Relaxed crystal structures

Tl4CdCl6 (Im-3m), relaxed in HSEsol:
{"group": "Im-3m", "cell": {"a": 8.992}, "sites": [["Tl", "8c", 0.25, 0.25, 0.25], ["Cd", "2a", 0, 0, 0], ["Cl", "12e", 0.2917, 0, 0]]}

TlCdF3 (Pm-3m), relaxed in HSEsol:
{"group": "Pm-3m", "cell": {"a": 4.381}, "sites": [["Tl", "1b", 0.5, 0.5, 0.5], ["Cd", "1a", 0, 0, 0], ["F", "3d", 0.5, 0, 0]]}

TlCl (Pm-3m), relaxed in HSEsol:
{"group": "Pm-3m", "cell": {"a": 3.784}, "sites": [["Tl", "1a", 0, 0, 0], ["Cl", "1b", 0.5, 0.5, 0.5]]}

TlF (Pbcm), relaxed in HSEsol:
{"group": "Pbcm", "cell": {"a": 6.15, "b": 5.665, "c": 4.943}, "sites": [["Tl", "4d", 0.2531, 1.0058, 0.25], ["F", "4d", 0.8685, 0.0903, 0.25]]}

Tl4CdF6 (R-3), relaxed in HSEsol:
{"group": "R-3", "cell": {"a": 6.264, "c": 20.474}, "sites": [["Cd", "3a", 0, 0, 0], ["Tl", "6c", 0, 0, 0.1954], ["Tl", "6c", 0, 0, 0.3746], ["F", "18f", 0.349, 0.1312, 0.055]]}

Tl2CdF4 (I4/mmm), relaxed in HSEsol:
{"group": "I4/mmm", "cell": {"a": 3.89, "c": 16.748}, "sites": [["Cd", "2a", 0, 0, 0], ["Tl", "4e", 0, 0, 0.3327], ["F", "8g", 0, 0.5, 0.0784]]}

Tl4CdF6 (I4/mmm), relaxed in HSEsol:
{"group": "I4/mmm", "cell": {"a": 3.947, "c": 27.956}, "sites": [["Cd", "2a", 0, 0, 0], ["Tl", "4e", 0, 0, 0.401], ["Tl", "4e", 0, 0, 0.1971], ["F", "8g", 0, 0.5, 0.0465], ["F", "4d", 0, 0.5, 0.25]]}

Tl4CdF6 (I4/mmm), relaxed in HSEsol:
{"group": "I4/mmm", "cell": {"a": 3.828, "c": 29.531}, "sites": [["Cd", "2a", 0, 0, 0], ["Tl", "4e", 0, 0, 0.4037], ["Tl", "4e", 0, 0, 0.1988], ["F", "8g", 0, 0.5, 0.0449], ["F", "4e", 0, 0, 0.2789]]}

Tl4CdF6 (C2/m), relaxed in HSEsol:
{"group": "C2/m", "cell": {"a": 13.91, "b": 3.891, "c": 9.734, "beta": 119.7}, "sites": [["Cd", "2a", 0, 0, 0], ["Tl", "4i", 0.6177, 0, 0.393], ["Tl", "4i", 0.204, 0, 0.8014], ["F", "4i", 0.5902, 0, 0.1358], ["F", "4i", 0.0139, 0, 0.252], ["F", "4i", 0.1835, 0, 0.0371]]}
